Relaxed structures from a DFT study of the aqueous cleavage of the Ge-O bond of Ge(OH)F2-OGe(OH)3 (a cluster model of GeO2) by OH⁻; 3 further explicit waters

They can include metastable forms and fragments. Learned potentials proposed many of the starting structures.

The reactants' complex (2 F, 2 Ge, 11 H and 9 O atoms, charge -1, singlet), relaxed in B3LYP-D4 in a continuum of water:
24
pbc="F F F"
O -1.937 -2.242 -2.25
Ge -1.157 -0.902 -1.401
O -1.586 -1.127 0.3
O -1.706 0.639 -2.069
O 0.603 -1.089 -1.639
Ge 1.984 -0.312 -0.861
O 1.81 1.145 -0.015
F 2.681 -1.617 0.129
F 3.189 -0.275 -2.153
O 0.445 -2.122 1.977
O -0.393 2.489 -0.607
O -1.595 1.222 1.581
O 0.931 0.628 2.532
H -1.67 -2.302 -3.182
H 1.231 -2.244 1.42
H -1.252 1.4 -1.615
H -0.267 -1.872 1.345
H 0.488 2.042 -0.417
H -0.195 3.394 -0.889
H -1.652 -0.248 0.782
H -1.328 1.82 0.849
H -0.741 1.065 2.057
H 0.808 -0.346 2.481
H 1.309 0.854 1.643

The products' complex (2 F, 2 Ge, 11 H and 9 O atoms, charge -1, singlet), relaxed in B3LYP-D4 in a continuum of water:
24
pbc="F F F"
O 1.776 -1.359 0.675
Ge 2.118 -0.324 -0.729
O 1.103 -0.773 -2.111
O 3.803 -0.679 -1.162
O 1.989 1.391 -0.3
Ge -1.892 1.054 -0.572
O -0.579 2.286 -0.372
F -2.216 1.645 -2.289
F -1.552 0.522 1.205
O -1.468 -0.569 -1.202
O 0.683 0.118 2.629
O -0.706 -2.603 0.453
O -3.587 1.45 -0.128
H 1.455 -0.817 1.451
H -3.731 1.256 0.811
H 4.068 -0.255 -1.995
H -0.563 2.859 -1.157
H -1.309 -1.243 -0.494
H -0.162 0.295 2.155
H 0.213 -2.261 0.55
H 1.046 1.704 -0.298
H -1.062 -2.618 1.355
H 0.433 -0.403 3.408
H 0.141 -0.678 -1.883

An intermediate (2 F, 2 Ge, 11 H and 9 O atoms, charge -1, singlet), relaxed in B3LYP-D4 in a continuum of water:
24
pbc="F F F"
O 1.851 2.122 -1.207
Ge 1.067 0.563 -1.484
O -0.576 0.735 -2.13
O 2.083 -0.238 -2.704
O 1.041 -0.308 0.059
Ge 0.39 -1.949 0.365
O 1.47 -3.191 1.067
F 0.82 -2.491 -1.39
F -0.071 -1.416 2.083
O 0.526 3.209 0.903
O -2.425 0.329 -0.181
O -0.956 1.171 2.063
O -1.356 -2.276 0.048
H 1.397 2.588 -0.454
H -1.268 0.634 -1.42
H 1.899 -1.195 -2.667
H 1.9 -3.691 0.355
H -0.148 3.835 0.597
H -2.212 -0.625 -0.082
H -2.021 0.733 0.619
H -1.392 1.372 2.904
H -0.578 0.27 2.166
H 0.016 2.479 1.329
H -1.456 -2.659 -0.839

An intermediate (2 F, 2 Ge, 11 H and 9 O atoms, charge -1, singlet), relaxed in B3LYP-D4 in a continuum of water:
24
pbc="F F F"
O 1.309 -1.377 0.883
Ge -0.462 -1.401 1.073
O -1.018 -0.333 2.369
O -0.77 -3.086 1.524
O -1.286 -1.08 -0.455
Ge -1.623 0.411 -1.397
O -1.622 2.015 -0.801
F -3.43 0.076 -1.418
F -1.562 -0.004 -3.135
O 1.777 1.31 0.566
O -0.566 2.182 1.519
O 1.707 -1.881 -1.846
O 0.517 0.572 -1.756
H 1.63 -0.442 0.84
H -0.894 0.628 2.132
H -1.716 -3.305 1.522
H -1.022 2.17 0.594
H 2.558 1.879 0.632
H 1.034 1.777 1.03
H -0.842 2.993 1.972
H 2.642 -1.867 -2.097
H 1.703 -1.859 -0.862
H 0.942 -0.308 -1.924
H 0.995 0.928 -0.966

An intermediate (2 F, 2 Ge, 11 H and 9 O atoms, charge -1, singlet), relaxed in B3LYP-D4 in a continuum of water:
24
pbc="F F F"
O -0.369 -3.355 1.168
Ge 0.144 -1.673 0.824
O 1.919 -1.752 0.615
O -0.427 -0.611 2.053
O -0.559 -1.334 -0.804
Ge -0.549 0.032 -1.916
O -0.968 1.409 -0.543
F -2.168 0.436 -2.532
F -0.278 -1.005 -3.396
O -2.635 0.548 1.251
O 0.687 1.686 1.507
O 2.723 0.784 -0.112
O 0.904 1.027 -2.267
H -0.062 -3.978 0.49
H 2.278 -0.868 0.345
H 0.275 0.826 1.857
H -0.242 1.615 0.121
H -1.738 1.116 0.052
H -3.268 -0.118 0.947
H 0.48 2.388 2.142
H 2.161 1.224 0.563
H 2.195 0.89 -0.932
H 1.348 0.685 -3.061
H -1.851 0.028 1.63

An intermediate (2 F, 2 Ge, 11 H and 9 O atoms, charge -1, singlet), relaxed in B3LYP-D4 in a continuum of water:
24
pbc="F F F"
O 2.414 -1.255 0.131
Ge 2.061 0.484 0.223
O 2.034 1.05 1.908
O 3.466 1.302 -0.515
O 0.568 0.884 -0.603
Ge -1.091 1.393 0.054
O -0.336 2.213 1.546
F -1.138 2.938 -0.931
F -2.773 1.748 0.768
O -1.901 0.369 -1.261
O -0.026 -2.481 0.132
O -0.998 -1.919 -2.283
O -1.166 -0.359 1.273
H 1.578 -1.783 0.159
H -0.756 -1.182 0.874
H 3.703 0.923 -1.376
H -1.032 2.465 2.172
H -2.863 0.402 -1.151
H -0.694 -0.202 2.107
H -1.332 -1.037 -1.957
H -0.363 -2.41 -0.805
H -0.3 -1.71 -2.921
H -0.232 -3.376 0.441
H 1.177 1.542 2.015

An intermediate (2 F, 2 Ge, 11 H and 9 O atoms, charge -1, singlet), relaxed in B3LYP-D4 in a continuum of water:
24
pbc="F F F"
O 2.023 1.338 1.391
Ge 2.045 0.182 0.059
O 3.329 0.543 -1.113
O 2.394 -1.481 0.513
O 0.418 0.337 -0.696
Ge -1.453 0.986 0.247
O -2.25 -0.408 -0.684
F -1.612 2.003 -1.277
F -3.027 1.641 0.918
O -0.411 2.318 1.033
O 0.082 -2.528 1.382
O -0.52 -1.372 -2.483
O -1.1 -0.148 1.676
H 1.138 1.809 1.364
H -0.687 0.333 2.409
H 1.57 -1.936 0.851
H -2.435 -1.132 -0.067
H -0.371 3.087 0.444
H -0.402 -1.66 1.477
H -0.657 -1.003 -3.369
H -1.322 -1.111 -1.958
H 0.237 -0.303 -1.445
H -0.363 -2.987 0.654
H 3.375 1.49 -1.327
